Relaxed structures from a DFT study of the etch step (*N)2ZrF2 + HF(g) + H2O(g) → (*N)ZrF3 + *NH + H2O(g) (HF breaking the Zr-N back bond, with H2O as the proton's relay; once the site has reacted with 1 HF; Zr in place of the reacting Si atom; the site also has a dative bond to *NH; the site also has a dative bond to *NH2) on β-Si3N4(0001) with 6.0 NH2 and 6.0 NH per nm²

They can include metastable forms, forms that only their symmetry keeps from distorting, and reference structures, such as a clean host or a free molecule. Many lattices were held, and may come from another functional. Learned potentials proposed many of the starting structures, and made any amorphous part.

A slab (3 F, 47 H, 68 N, 1 O, 44 Si and 1 Zr atoms), relaxed in r2SCAN+rVV10 with the first 60 atoms held:
164
Lattice="13.1581 0 0 -6.5791 11.3953 0 0 0 25" pbc="T T F"
H 10.907 0.976 6
H 6.859 1.361 6
H 1.971 1.461 6
H 4.328 4.775 6
H 0.28 5.159 6
H 8.55 5.26 6
H -2.251 8.573 6
H 6.859 8.958 6
H 1.971 9.058 6
H 4.546 1.866 6.36
H -0.657 2.727 6.36
H 9.269 3.005 6.359
H -2.033 5.664 6.36
H 5.922 6.525 6.36
H 2.689 6.803 6.359
H 4.546 9.463 6.36
H -0.657 10.323 6.36
H -3.89 10.602 6.359
N 8.772 0 7.197
Si 10.487 0.212 7.197
Si 7.731 1.379 7.197
Si 1.52 2.207 7.197
N -0.203 2.392 7.197
N 4.609 2.426 7.197
N 8.752 2.779 7.197
N 2.193 3.798 7.197
Si 3.908 4.011 7.197
Si 1.152 5.177 7.197
Si 8.099 6.006 7.197
N -1.97 6.225 7.197
N 6.376 6.191 7.197
N 2.173 6.577 7.197
N -4.386 7.597 7.197
Si -2.672 7.809 7.197
Si 7.731 8.975 7.197
Si 1.52 9.804 7.197
N -0.203 9.989 7.197
N 4.609 10.023 7.197
N -4.406 10.375 7.197
N 4.386 0 8.649
N 10.985 1.02 8.649
N 1.97 1.372 8.649
N 6.783 1.406 8.649
Si 5.059 1.591 8.649
Si -1.152 2.42 8.649
Si 9.251 3.586 8.649
N -2.193 3.799 8.649
N 4.406 4.818 8.649
N 0.203 5.205 8.649
N 8.549 5.171 8.649
Si -1.52 5.389 8.649
Si 5.427 6.218 8.649
Si 2.672 7.384 8.649
N 4.386 7.597 8.649
N -2.173 8.617 8.649
N 1.97 8.969 8.649
N 6.782 9.003 8.649
Si 5.059 9.188 8.649
Si -1.152 10.017 8.649
Si -3.908 11.183 8.649
N 8.78 0.007 10.129
Si 10.501 0.202 10.11
Si 7.739 1.392 10.099
Si 1.507 2.187 10.139
N -0.228 2.407 10.114
N 4.617 2.415 10.089
N 8.749 2.801 10.095
Si 3.91 3.999 10.111
Si 1.16 5.173 10.112
Si 8.073 6.006 10.097
N -1.94 6.226 10.09
N 6.35 6.185 10.097
N 2.177 6.585 10.095
N 8.768 7.586 10.125
Si -2.669 7.799 10.095
Si 7.74 8.976 10.098
Si 1.516 9.81 10.097
N -0.206 9.985 10.084
N 4.624 10.014 10.097
N -4.361 10.337 10.068
N 2.194 3.785 10.155
N 1.917 1.294 11.531
Si 5.075 1.578 11.535
Si -1.218 2.443 11.535
Si 9.218 3.629 11.548
Si -1.493 5.402 11.549
Si 2.674 7.408 11.542
N -2.171 8.609 11.543
N 1.957 8.979 11.548
Si -1.148 9.996 11.537
Si -3.876 11.179 11.493
N 10.993 1.001 11.587
N 6.796 1.425 11.551
N 10.929 3.835 11.598
N 4.39 4.792 11.579
N 0.231 5.175 11.584
N 8.51 5.197 11.56
Si 5.402 6.197 11.561
N 4.393 7.603 11.636
N 6.817 9.068 11.566
Si 5.09 9.19 11.558
N -2.167 11.381 11.603
N 4.513 2.415 12.897
N 8.742 2.74 12.931
N -2.043 6.266 12.914
N 6.426 6.277 12.927
N 2.174 6.539 12.922
N -0.163 9.996 12.93
N 4.557 10.043 12.933
Si 10.446 0.194 13.041
Si 7.713 1.373 13.016
Si 8.118 6.073 13.004
Si -2.673 7.847 13.01
Si 7.739 9.043 13.04
Si 1.53 9.799 13.013
N -4.363 10.437 12.979
N -0.373 2.529 13.071
Si 3.882 3.992 13.063
Si 1.181 5.153 13.066
N 8.742 0 13.155
N -4.379 7.664 13.158
H -0.398 3.49 13.442
N 2.201 3.813 13.423
Zr 1.616 1.604 13.598
H -2.456 5.635 13.601
H 6.091 6.976 13.592
H -3.568 10.294 13.611
H -0.525 10.656 13.618
H 4.435 1.832 13.725
H -1.021 2.067 13.732
H 9.453 2.796 13.656
H 2.827 6.687 13.683
H 4.26 9.407 13.669
H 5.575 4.968 14.311
F 0.294 0.332 14.365
N 6.732 1.332 14.434
N 0.089 5.204 14.392
N 8.676 5.239 14.414
H -0.604 5.936 14.428
N -2.235 8.739 14.416
N 6.741 8.915 14.441
N 2.07 8.977 14.437
N 10.869 0.997 14.515
N 4.629 4.64 14.488
H 8.304 4.312 14.576
H -1.262 8.937 14.597
H 6.161 2.128 14.683
H 1.625 8.098 14.667
H 6.26 9.775 14.675
H 11.741 0.736 14.965
F 3.037 1.286 14.957
H 4.148 5.363 15.009
H 2.418 4.051 15.139
H 10.123 1.112 15.185
H 7.273 8.609 15.248
H 7.156 0.921 15.254
H 0.374 4.881 15.302
H 8.646 5.788 15.264
H -2.741 8.513 15.261
H 2.14 9.567 15.256
F 0.682 2.451 15.661
H 1.422 3.053 16.052
O 2.395 3.99 16.158
H 3.243 3.564 16.348

A slab (3 F, 47 H, 68 N, 1 O, 44 Si and 1 Zr atoms), relaxed in r2SCAN+rVV10 with the first 60 atoms held:
164
Lattice="13.1581 0 0 -6.5791 11.3953 0 0 0 25" pbc="T T F"
H 10.907 0.976 6
H 6.859 1.361 6
H 1.971 1.461 6
H 4.328 4.775 6
H 0.28 5.159 6
H 8.55 5.26 6
H -2.251 8.573 6
H 6.859 8.958 6
H 1.971 9.058 6
H 4.546 1.866 6.36
H -0.657 2.727 6.36
H 9.269 3.005 6.359
H -2.033 5.664 6.36
H 5.922 6.525 6.36
H 2.689 6.803 6.359
H 4.546 9.463 6.36
H -0.657 10.323 6.36
H -3.89 10.602 6.359
N 8.772 0 7.197
Si 10.487 0.212 7.197
Si 7.731 1.379 7.197
Si 1.52 2.207 7.197
N -0.203 2.392 7.197
N 4.609 2.426 7.197
N 8.752 2.779 7.197
N 2.193 3.798 7.197
Si 3.908 4.011 7.197
Si 1.152 5.177 7.197
Si 8.099 6.006 7.197
N -1.97 6.225 7.197
N 6.376 6.191 7.197
N 2.173 6.577 7.197
N -4.386 7.597 7.197
Si -2.672 7.809 7.197
Si 7.731 8.975 7.197
Si 1.52 9.804 7.197
N -0.203 9.989 7.197
N 4.609 10.023 7.197
N -4.406 10.375 7.197
N 4.386 0 8.649
N 10.985 1.02 8.649
N 1.97 1.372 8.649
N 6.783 1.406 8.649
Si 5.059 1.591 8.649
Si -1.152 2.42 8.649
Si 9.251 3.586 8.649
N -2.193 3.799 8.649
N 4.406 4.818 8.649
N 0.203 5.205 8.649
N 8.549 5.171 8.649
Si -1.52 5.389 8.649
Si 5.427 6.218 8.649
Si 2.672 7.384 8.649
N 4.386 7.597 8.649
N -2.173 8.617 8.649
N 1.97 8.969 8.649
N 6.782 9.003 8.649
Si 5.059 9.188 8.649
Si -1.152 10.017 8.649
Si -3.908 11.183 8.649
N 8.771 0.012 10.13
Si 10.493 0.204 10.106
Si 7.73 1.401 10.108
Si 1.516 2.191 10.13
N -0.219 2.408 10.101
N 4.612 2.415 10.093
N 8.754 2.803 10.105
Si 3.911 4.001 10.107
Si 1.16 5.179 10.112
Si 8.082 6.003 10.101
N -1.941 6.223 10.094
N 6.359 6.186 10.093
N 2.174 6.591 10.097
N 8.773 7.584 10.124
Si -2.667 7.8 10.099
Si 7.741 8.969 10.094
Si 1.512 9.813 10.097
N -0.21 9.985 10.088
N 4.617 10.015 10.09
N -4.363 10.331 10.068
N 2.194 3.793 10.151
N 1.957 1.302 11.502
Si 5.053 1.572 11.542
Si -1.196 2.426 11.524
Si 2.677 7.418 11.544
N -2.17 8.605 11.55
Si 5.088 9.185 11.542
Si -1.148 9.994 11.547
Si -3.892 11.169 11.497
N 10.996 0.997 11.574
N 6.781 1.443 11.567
Si 9.236 3.629 11.561
N -2.204 3.826 11.621
N 4.406 4.803 11.569
N 0.229 5.193 11.592
N 8.531 5.202 11.566
Si -1.497 5.404 11.557
Si 5.417 6.208 11.554
N 4.395 7.602 11.622
N 1.954 8.984 11.551
N 6.81 9.05 11.556
N -2.177 11.371 11.617
N 4.418 2.407 12.904
N 8.75 2.75 12.942
N -2.022 6.269 12.935
N 6.43 6.257 12.926
N 2.201 6.56 12.94
N -0.158 10.005 12.937
N 4.565 10.029 12.921
Si 10.459 0.184 13.034
Si 7.724 1.387 13.024
N -0.27 2.44 13.009
Si 1.192 5.19 13.047
Si 8.121 6.068 13.018
Si -2.674 7.851 13.023
Si 7.722 9.034 13.035
Si 1.536 9.813 13.017
N -4.441 10.462 12.989
N 8.751 0.014 13.14
Si 3.904 4.051 13.053
N -4.382 7.669 13.158
N 2.217 3.854 13.343
H -0.365 3.361 13.441
Zr 1.902 1.799 13.555
H -2.466 5.642 13.611
H 2.962 6.538 13.62
H 6.079 6.925 13.613
H 4.181 9.392 13.619
H -0.532 10.653 13.63
H -0.843 1.867 13.657
H 9.351 2.9 13.748
H -3.675 10.377 13.665
H 4.605 1.894 13.763
N 6.74 1.358 14.443
N 4.491 4.866 14.445
N 8.701 5.288 14.435
H -0.509 6.029 14.418
N -2.24 8.74 14.424
N 6.725 8.917 14.437
N 2.116 9.016 14.43
N 11.015 0.859 14.498
H 5.47 5.103 14.521
N 0.16 5.263 14.466
H 1.8 8.079 14.631
H -1.276 8.968 14.616
H 6.067 9.664 14.604
H 6.295 2.22 14.731
H 8.449 4.352 14.711
F 3.232 1.067 14.843
H 11.856 0.536 14.959
H 10.432 1.419 15.106
H 7.202 0.952 15.248
F 0.68 1.405 15.156
H 8.826 5.873 15.249
H 4.094 4.562 15.324
H 0.751 5.38 15.286
H -2.772 8.575 15.266
H 7.241 8.708 15.283
H 2.174 9.588 15.262
H -0.668 4.013 15.489
H -0.421 2.551 15.938
F 9.792 2.972 15.998
H 10.784 3.144 16.08
O -0.97 3.336 16.147

A slab (3 F, 47 H, 68 N, 1 O, 44 Si and 1 Zr atoms), relaxed in r2SCAN+rVV10 with the first 60 atoms held:
164
Lattice="13.1581 0 0 -6.5791 11.3953 0 0 0 25" pbc="T T F"
H 10.907 0.976 6
H 6.859 1.361 6
H 1.971 1.461 6
H 4.328 4.775 6
H 0.28 5.159 6
H 8.55 5.26 6
H -2.251 8.573 6
H 6.859 8.958 6
H 1.971 9.058 6
H 4.546 1.866 6.36
H -0.657 2.727 6.36
H 9.269 3.005 6.359
H -2.033 5.664 6.36
H 5.922 6.525 6.36
H 2.689 6.803 6.359
H 4.546 9.463 6.36
H -0.657 10.323 6.36
H -3.89 10.602 6.359
N 8.772 0 7.197
Si 10.487 0.212 7.197
Si 7.731 1.379 7.197
Si 1.52 2.207 7.197
N -0.203 2.392 7.197
N 4.609 2.426 7.197
N 8.752 2.779 7.197
N 2.193 3.798 7.197
Si 3.908 4.011 7.197
Si 1.152 5.177 7.197
Si 8.099 6.006 7.197
N -1.97 6.225 7.197
N 6.376 6.191 7.197
N 2.173 6.577 7.197
N -4.386 7.597 7.197
Si -2.672 7.809 7.197
Si 7.731 8.975 7.197
Si 1.52 9.804 7.197
N -0.203 9.989 7.197
N 4.609 10.023 7.197
N -4.406 10.375 7.197
N 4.386 0 8.649
N 10.985 1.02 8.649
N 1.97 1.372 8.649
N 6.783 1.406 8.649
Si 5.059 1.591 8.649
Si -1.152 2.42 8.649
Si 9.251 3.586 8.649
N -2.193 3.799 8.649
N 4.406 4.818 8.649
N 0.203 5.205 8.649
N 8.549 5.171 8.649
Si -1.52 5.389 8.649
Si 5.427 6.218 8.649
Si 2.672 7.384 8.649
N 4.386 7.597 8.649
N -2.173 8.617 8.649
N 1.97 8.969 8.649
N 6.782 9.003 8.649
Si 5.059 9.188 8.649
Si -1.152 10.017 8.649
Si -3.908 11.183 8.649
N 8.78 0.006 10.127
Si 10.5 0.203 10.109
Si 7.74 1.39 10.098
Si 1.51 2.187 10.141
N -0.228 2.401 10.115
N 4.621 2.417 10.093
N 8.749 2.799 10.096
N 2.194 3.784 10.131
Si 3.906 3.999 10.099
Si 1.157 5.169 10.107
Si 8.075 6.005 10.098
N -1.948 6.225 10.09
N 6.353 6.189 10.097
N 2.177 6.583 10.096
N 8.77 7.585 10.125
Si -2.669 7.8 10.097
Si 7.742 8.974 10.096
Si 1.514 9.809 10.098
N -0.21 9.986 10.089
N 4.624 10.015 10.097
N -4.362 10.339 10.071
N 1.921 1.3 11.538
Si 5.081 1.587 11.542
Si -1.213 2.44 11.537
Si 9.22 3.626 11.549
Si -1.493 5.402 11.549
Si 2.67 7.404 11.545
N -2.178 8.61 11.547
Si -1.156 10 11.543
Si -3.887 11.181 11.502
N 10.99 1.001 11.586
N 6.801 1.418 11.552
N 10.93 3.832 11.605
N 4.39 4.803 11.557
N 0.221 5.166 11.567
N 8.504 5.191 11.563
Si 5.404 6.201 11.558
N 4.391 7.603 11.636
N 1.963 8.982 11.551
N 6.814 9.046 11.56
Si 5.09 9.185 11.552
N -2.173 11.392 11.621
N 4.577 2.459 12.919
N 8.745 2.734 12.934
N 6.409 6.248 12.945
N -2.026 6.267 12.922
N 2.145 6.541 12.916
N -0.166 9.992 12.935
N 4.575 10.045 12.93
Si 10.453 0.189 13.039
Si 7.721 1.365 13.013
Si 3.84 4 13.004
Si 1.178 5.135 13.045
Si 8.108 6.057 13.012
Si -2.68 7.841 13.015
Si 7.733 9.03 13.034
Si 1.526 9.797 13.013
N -4.391 10.424 12.97
N -0.372 2.511 13.08
N 2.178 3.769 13.237
N -4.389 7.647 13.163
N 2.171 11.388 13.154
H -0.393 3.477 13.436
Zr 1.664 1.676 13.615
H -2.427 5.636 13.616
H 6.074 6.948 13.608
H -3.62 10.328 13.636
H -0.529 10.646 13.628
H 4.447 1.837 13.713
H -1.025 2.057 13.739
H 9.461 2.784 13.653
H 4.367 9.417 13.7
H 2.565 6.906 13.761
N 6.752 1.309 14.442
N 0.163 5.152 14.422
N 8.672 5.223 14.42
N -2.253 8.733 14.423
N 6.739 8.939 14.447
N 10.888 0.971 14.519
N 4.452 4.704 14.508
H 5.453 4.886 14.451
N 2.032 8.971 14.456
F 0.394 0.467 14.59
H 8.319 4.288 14.577
H -0.552 5.843 14.572
H -1.284 8.94 14.611
H 6.192 2.11 14.696
H 4.026 5.601 14.726
H 6.332 9.836 14.694
F 3.191 1.072 14.836
H 1.439 8.216 14.779
H 11.775 0.724 14.952
H 10.153 1.078 15.202
H 0.404 4.581 15.22
H 7.281 8.615 15.241
H 2.236 9.594 15.227
H 7.193 0.904 15.256
H 8.64 5.768 15.273
H -2.767 8.516 15.266
F 1.198 2.753 15.624
H 3.849 3.775 15.695
H 2.228 3.041 16.043
H 3.644 2.254 16.113
O 3.379 3.156 16.389

A slab (3 F, 47 H, 68 N, 1 O, 44 Si and 1 Zr atoms), relaxed in r2SCAN+rVV10 with the first 60 atoms held:
164
Lattice="13.1581 0 0 -6.5791 11.3953 0 0 0 25" pbc="T T F"
H 10.907 0.976 6
H 6.859 1.361 6
H 1.971 1.461 6
H 4.328 4.775 6
H 0.28 5.159 6
H 8.55 5.26 6
H -2.251 8.573 6
H 6.859 8.958 6
H 1.971 9.058 6
H 4.546 1.866 6.36
H -0.657 2.727 6.36
H 9.269 3.005 6.359
H -2.033 5.664 6.36
H 5.922 6.525 6.36
H 2.689 6.803 6.359
H 4.546 9.463 6.36
H -0.657 10.323 6.36
H -3.89 10.602 6.359
N 8.772 0 7.197
Si 10.487 0.212 7.197
Si 7.731 1.379 7.197
Si 1.52 2.207 7.197
N -0.203 2.392 7.197
N 4.609 2.426 7.197
N 8.752 2.779 7.197
N 2.193 3.798 7.197
Si 3.908 4.011 7.197
Si 1.152 5.177 7.197
Si 8.099 6.006 7.197
N -1.97 6.225 7.197
N 6.376 6.191 7.197
N 2.173 6.577 7.197
N -4.386 7.597 7.197
Si -2.672 7.809 7.197
Si 7.731 8.975 7.197
Si 1.52 9.804 7.197
N -0.203 9.989 7.197
N 4.609 10.023 7.197
N -4.406 10.375 7.197
N 4.386 0 8.649
N 10.985 1.02 8.649
N 1.97 1.372 8.649
N 6.783 1.406 8.649
Si 5.059 1.591 8.649
Si -1.152 2.42 8.649
Si 9.251 3.586 8.649
N -2.193 3.799 8.649
N 4.406 4.818 8.649
N 0.203 5.205 8.649
N 8.549 5.171 8.649
Si -1.52 5.389 8.649
Si 5.427 6.218 8.649
Si 2.672 7.384 8.649
N 4.386 7.597 8.649
N -2.173 8.617 8.649
N 1.97 8.969 8.649
N 6.782 9.003 8.649
Si 5.059 9.188 8.649
Si -1.152 10.017 8.649
Si -3.908 11.183 8.649
N 8.775 0.01 10.133
Si 10.497 0.205 10.11
Si 7.732 1.396 10.104
Si 1.517 2.186 10.144
N -0.222 2.396 10.116
N 4.613 2.414 10.092
N 8.755 2.797 10.098
N 2.194 3.789 10.129
Si 3.906 3.998 10.099
Si 1.162 5.174 10.105
Si 8.084 6.005 10.098
N -1.956 6.216 10.092
N 6.362 6.196 10.091
N 2.178 6.588 10.094
N 8.77 7.588 10.131
Si -2.668 7.796 10.098
Si 7.739 8.975 10.093
Si 1.51 9.812 10.096
N -0.212 9.985 10.09
N 4.619 10.014 10.095
N -4.373 10.343 10.069
N 1.949 1.316 11.539
Si 5.055 1.575 11.543
Si 9.24 3.62 11.55
N 4.412 4.806 11.547
Si 5.413 6.206 11.544
Si 2.663 7.407 11.547
N 1.953 8.982 11.548
Si 5.077 9.182 11.549
Si -1.162 9.992 11.543
Si -3.899 11.184 11.502
N 11 0.989 11.591
N 6.782 1.436 11.561
Si -1.183 2.419 11.556
N 10.954 3.814 11.624
N 0.225 5.195 11.563
N 8.527 5.189 11.559
Si -1.491 5.394 11.55
N 4.387 7.599 11.639
N -2.174 8.597 11.55
N 6.801 9.04 11.558
N -2.18 11.377 11.615
N 4.471 2.429 12.911
N 8.748 2.734 12.931
N 6.432 6.231 12.918
N -2.017 6.261 12.922
N 2.161 6.57 12.942
N -0.176 9.992 12.938
N 4.541 10.018 12.948
N -4.399 10.385 12.945
Si 10.436 0.187 13.036
Si 7.713 1.375 13.017
Si 3.889 4.049 13.017
Si 1.17 5.177 13.038
Si 8.125 6.036 13.016
Si -2.665 7.832 13.025
Si 7.75 8.992 13.007
Si 1.512 9.796 13.011
N -0.3 2.444 13.081
N 2.153 11.391 13.147
N 2.216 3.847 13.202
N -4.376 7.627 13.179
H -0.351 3.398 13.478
Zr 1.859 1.832 13.627
H -2.363 5.627 13.64
H 2.912 6.535 13.631
H 4.024 9.384 13.565
H -3.647 10.349 13.638
H -0.56 10.625 13.637
H -0.925 1.956 13.74
H 9.449 2.802 13.662
H 6.002 6.759 13.669
H 4.577 1.888 13.765
N 6.754 1.348 14.448
N 4.421 4.881 14.436
N 0.137 5.106 14.402
N 8.656 5.209 14.435
N -2.238 8.713 14.436
N 2.104 8.997 14.425
H 5.831 9.3 14.404
N 10.887 0.967 14.51
N 6.817 9.078 14.47
H 8.294 4.285 14.622
H 5.411 4.979 14.613
H -0.503 5.851 14.622
H 1.788 8.054 14.605
H -1.269 8.901 14.643
F 3.226 0.988 14.806
H 6.238 2.159 14.754
H -5.986 10.767 14.805
O 0.536 0.362 14.909
H 11.737 0.659 14.975
H 7.124 0.843 15.24
H 10.149 1.13 15.179
H 0.488 4.591 15.201
H 7.016 8.398 15.189
H 3.919 4.601 15.27
H 8.719 5.763 15.278
H -2.781 8.538 15.269
H 2.108 9.558 15.266
F 1.25 2.779 15.486
H 0.653 0.556 15.865
H 0.966 2.105 16.636
F 0.695 1.427 17.317

A slab (3 F, 47 H, 68 N, 1 O, 44 Si and 1 Zr atoms), relaxed in r2SCAN+rVV10 with the first 60 atoms held:
164
Lattice="13.1581 0 0 -6.5791 11.3953 0 0 0 25" pbc="T T F"
H 10.907 0.976 6
H 6.859 1.361 6
H 1.971 1.461 6
H 4.328 4.775 6
H 0.28 5.159 6
H 8.55 5.26 6
H -2.251 8.573 6
H 6.859 8.958 6
H 1.971 9.058 6
H 4.546 1.866 6.36
H -0.657 2.727 6.36
H 9.269 3.005 6.359
H -2.033 5.664 6.36
H 5.922 6.525 6.36
H 2.689 6.803 6.359
H 4.546 9.463 6.36
H -0.657 10.323 6.36
H -3.89 10.602 6.359
N 8.772 0 7.197
Si 10.487 0.212 7.197
Si 7.731 1.379 7.197
Si 1.52 2.207 7.197
N -0.203 2.392 7.197
N 4.609 2.426 7.197
N 8.752 2.779 7.197
N 2.193 3.798 7.197
Si 3.908 4.011 7.197
Si 1.152 5.177 7.197
Si 8.099 6.006 7.197
N -1.97 6.225 7.197
N 6.376 6.191 7.197
N 2.173 6.577 7.197
N -4.386 7.597 7.197
Si -2.672 7.809 7.197
Si 7.731 8.975 7.197
Si 1.52 9.804 7.197
N -0.203 9.989 7.197
N 4.609 10.023 7.197
N -4.406 10.375 7.197
N 4.386 0 8.649
N 10.985 1.02 8.649
N 1.97 1.372 8.649
N 6.783 1.406 8.649
Si 5.059 1.591 8.649
Si -1.152 2.42 8.649
Si 9.251 3.586 8.649
N -2.193 3.799 8.649
N 4.406 4.818 8.649
N 0.203 5.205 8.649
N 8.549 5.171 8.649
Si -1.52 5.389 8.649
Si 5.427 6.218 8.649
Si 2.672 7.384 8.649
N 4.386 7.597 8.649
N -2.173 8.617 8.649
N 1.97 8.969 8.649
N 6.782 9.003 8.649
Si 5.059 9.188 8.649
Si -1.152 10.017 8.649
Si -3.908 11.183 8.649
N 8.774 0.014 10.139
Si 10.498 0.207 10.111
Si 7.731 1.4 10.107
Si 1.515 2.195 10.123
N -0.22 2.406 10.104
N 4.612 2.414 10.092
N 8.751 2.804 10.101
N 2.195 3.793 10.143
Si 3.911 4.002 10.108
Si 1.16 5.181 10.111
Si 8.078 6.003 10.099
N -1.948 6.221 10.093
N 6.356 6.19 10.096
N 2.177 6.592 10.098
N 8.77 7.583 10.128
Si -2.669 7.797 10.097
Si 7.738 8.967 10.096
Si 1.517 9.811 10.1
N -0.206 9.983 10.086
N 4.62 10.017 10.095
N -4.359 10.323 10.063
N 1.958 1.285 11.485
Si 5.053 1.571 11.539
Si -1.189 2.436 11.535
N -2.173 8.603 11.549
Si -1.144 9.987 11.542
Si -3.879 11.157 11.487
N 10.999 1.005 11.585
N 6.782 1.446 11.568
Si 9.234 3.631 11.552
N -2.209 3.826 11.621
N 4.409 4.798 11.569
N 0.225 5.195 11.578
N 8.522 5.199 11.564
Si -1.494 5.404 11.556
Si 5.411 6.207 11.56
Si 2.672 7.41 11.554
N 4.393 7.605 11.636
N 1.959 8.985 11.555
N 6.813 9.057 11.563
Si 5.087 9.19 11.553
N -2.169 11.366 11.61
N 4.402 2.393 12.899
N 8.749 2.746 12.935
N -2.028 6.266 12.93
N 6.426 6.261 12.933
N 2.177 6.553 12.942
N -0.155 10.001 12.933
N 4.574 10.049 12.935
Si 10.456 0.199 13.041
Si 7.722 1.382 13.022
N -0.256 2.469 13.017
Si 8.118 6.07 13.012
Si -2.673 7.843 13.023
Si 7.73 9.041 13.04
Si 1.538 9.803 13.024
N -4.406 10.455 12.985
Si 3.886 4.045 13.053
Si 1.167 5.176 13.055
N 8.749 0.011 13.164
N -4.382 7.666 13.172
N 2.2 3.829 13.285
Zr 1.891 1.787 13.511
H -0.335 3.398 13.465
H -2.419 5.634 13.628
H 2.923 6.533 13.637
H 6.073 6.933 13.615
H 4.217 9.411 13.646
H -3.626 10.335 13.64
H -0.551 10.619 13.637
H -0.817 1.92 13.678
H 9.451 2.822 13.665
H 4.634 1.912 13.764
N 6.742 1.38 14.442
N 0.131 5.106 14.428
N 8.676 5.235 14.424
N -2.235 8.744 14.424
N 6.739 8.949 14.447
N 2.103 9.002 14.437
N 10.945 0.959 14.509
N 4.438 4.835 14.457
H 8.285 4.317 14.588
H 5.384 5.149 14.59
H -0.545 5.846 14.553
H 1.797 8.06 14.634
H -1.256 8.897 14.62
H 6.144 9.746 14.63
H 6.293 2.232 14.752
H 11.825 0.74 14.965
F 0.645 1.051 14.978
F 3.229 1.23 14.963
H 7.098 0.866 15.236
H 10.237 1.218 15.178
H 3.889 4.735 15.304
H 0.643 4.909 15.286
H 8.646 5.79 15.27
H -2.749 8.515 15.264
H 7.269 8.724 15.281
H 2.17 9.562 15.275
H 2.658 1.732 16.512
H 1.175 1.799 16.642
F 2.208 4.527 16.602
H 2.1 3.565 16.835
O 1.972 2.133 17.089

A slab (3 F, 45 H, 68 N, 44 Si and 1 Zr atoms), relaxed in r2SCAN+rVV10 with the first 60 atoms held:
161
Lattice="13.1581 0 0 -6.5791 11.3953 0 0 0 25" pbc="T T F"
H 10.907 0.976 6
H 6.859 1.361 6
H 1.971 1.461 6
H 4.328 4.775 6
H 0.28 5.159 6
H 8.55 5.26 6
H -2.251 8.573 6
H 6.859 8.958 6
H 1.971 9.058 6
H 4.546 1.866 6.36
H -0.657 2.727 6.36
H 9.269 3.005 6.359
H -2.033 5.664 6.36
H 5.922 6.525 6.36
H 2.689 6.803 6.359
H 4.546 9.463 6.36
H -0.657 10.323 6.36
H -3.89 10.602 6.359
N 8.772 0 7.197
Si 10.487 0.212 7.197
Si 7.731 1.379 7.197
Si 1.52 2.207 7.197
N -0.203 2.392 7.197
N 4.609 2.426 7.197
N 8.752 2.779 7.197
N 2.193 3.798 7.197
Si 3.908 4.011 7.197
Si 1.152 5.177 7.197
Si 8.099 6.006 7.197
N -1.97 6.225 7.197
N 6.376 6.191 7.197
N 2.173 6.577 7.197
N -4.386 7.597 7.197
Si -2.672 7.809 7.197
Si 7.731 8.975 7.197
Si 1.52 9.804 7.197
N -0.203 9.989 7.197
N 4.609 10.023 7.197
N -4.406 10.375 7.197
N 4.386 0 8.649
N 10.985 1.02 8.649
N 1.97 1.372 8.649
N 6.783 1.406 8.649
Si 5.059 1.591 8.649
Si -1.152 2.42 8.649
Si 9.251 3.586 8.649
N -2.193 3.799 8.649
N 4.406 4.818 8.649
N 0.203 5.205 8.649
N 8.549 5.171 8.649
Si -1.52 5.389 8.649
Si 5.427 6.218 8.649
Si 2.672 7.384 8.649
N 4.386 7.597 8.649
N -2.173 8.617 8.649
N 1.97 8.969 8.649
N 6.782 9.003 8.649
Si 5.059 9.188 8.649
Si -1.152 10.017 8.649
Si -3.908 11.183 8.649
N 8.773 0.006 10.121
Si 10.492 0.2 10.104
Si 7.738 1.394 10.1
Si 1.514 2.218 10.09
N -0.218 2.402 10.109
N 4.627 2.417 10.09
N 8.77 2.793 10.099
N 2.198 3.806 10.139
Si 3.922 3.999 10.108
Si 1.163 5.189 10.097
Si 8.085 6.005 10.098
N -1.956 6.209 10.097
N 6.36 6.183 10.093
N 2.175 6.597 10.1
N 8.774 7.589 10.114
Si -2.667 7.798 10.104
Si 7.739 8.975 10.099
Si 1.505 9.812 10.097
N -0.218 9.985 10.094
N 4.621 10.012 10.096
N -4.392 10.372 10.098
N 2.011 1.357 11.464
N 6.79 1.428 11.546
Si 5.07 1.579 11.549
N 8.549 5.182 11.549
N 1.958 8.988 11.548
N 6.798 8.988 11.548
N 10.985 0.999 11.572
Si -1.166 2.406 11.558
Si 9.246 3.606 11.561
N 4.41 4.8 11.564
N 0.217 5.196 11.558
Si -1.506 5.392 11.561
Si 5.417 6.203 11.557
Si 2.669 7.422 11.552
N 4.387 7.597 11.645
N -2.174 8.595 11.557
Si 5.087 9.179 11.551
Si -1.161 9.991 11.559
Si -3.897 11.185 11.552
N -2.179 11.383 11.65
N -2.181 3.795 11.685
H 2.256 2.009 12.209
N 4.539 2.439 12.925
N 8.73 2.733 12.937
N -2.014 6.247 12.948
N 6.436 6.218 12.925
N -0.16 9.987 12.941
N 4.59 10.053 12.936
N -4.48 10.386 12.947
Si 10.443 0.193 13.027
H 0.257 1.349 12.951
Si 7.704 1.365 13.011
Si 3.92 4.033 13.048
Si 1.194 5.186 12.977
Si 8.127 6.033 13.005
N 2.152 6.591 12.958
Si -2.675 7.832 13.046
Si 7.718 8.978 13.026
Si 1.53 9.801 13.017
N 8.742 0.001 13.136
N -0.225 2.252 13.064
N -4.382 7.623 13.137
N 2.232 3.877 13.281
H 4.165 1.805 13.626
H -2.529 5.632 13.586
H 2.94 6.501 13.605
H 6.079 6.86 13.632
H 4.213 9.417 13.641
H -0.513 10.644 13.637
H -1.001 2.098 13.726
H 9.436 2.779 13.667
H -4.281 10.891 13.804
H -0.771 5.254 14.345
N 6.717 1.29 14.423
N 4.429 4.916 14.436
N 8.712 5.22 14.413
N 6.747 8.885 14.446
N 2.129 9.021 14.433
N 10.81 0.995 14.51
N 0.214 5.028 14.455
N -2.183 8.521 14.535
H 6.067 2.042 14.604
H 8.33 4.312 14.637
H 5.411 5.09 14.589
H 1.844 8.074 14.628
H -1.207 8.778 14.595
H 6.095 9.631 14.642
F 2.306 1.275 14.764
Zr 1.258 2.937 14.893
H -2.748 9.277 14.898
H 11.665 0.943 15.048
H 10.033 1.095 15.146
H 0.558 5.639 15.194
H 8.79 5.803 15.237
H 7.172 0.978 15.27
H 3.936 4.702 15.295
H 7.246 8.605 15.28
H 2.15 9.59 15.268
F -0.312 2.315 15.92
F 2.218 3.857 16.312
